Relaxed crystal structures

FeB2O3F2 (Cm), relaxed in r2SCAN+U:
{"group": "Cm", "cell": {"a": 4.471, "b": 7.745, "c": 4.918, "beta": 111.01}, "sites": [["Fe", "2a", 0, 0, 0], ["B", "4b", 0.1269, 0.3337, 0.3401], ["O", "2a", 0.6931, 0, 0.2341], ["O", "4b", 0.2829, 0.1936, 0.2465], ["F", "4b", 0.2562, 0.3358, 0.6597]]}

FeH2B2O5 (Cm), relaxed in r2SCAN+U:
{"group": "Cm", "cell": {"a": 4.505, "b": 7.841, "c": 5.008, "beta": 111.84}, "sites": [["Fe", "2a", 0, 0, 0], ["B", "4b", 0.1359, 0.334, 0.3402], ["O", "2a", 0.7033, 0, 0.2384], ["O", "4b", 0.2903, 0.1965, 0.2357], ["O", "4b", 0.2675, 0.3297, 0.6638], ["H", "4b", 0.1043, 0.2718, 0.7189]]}
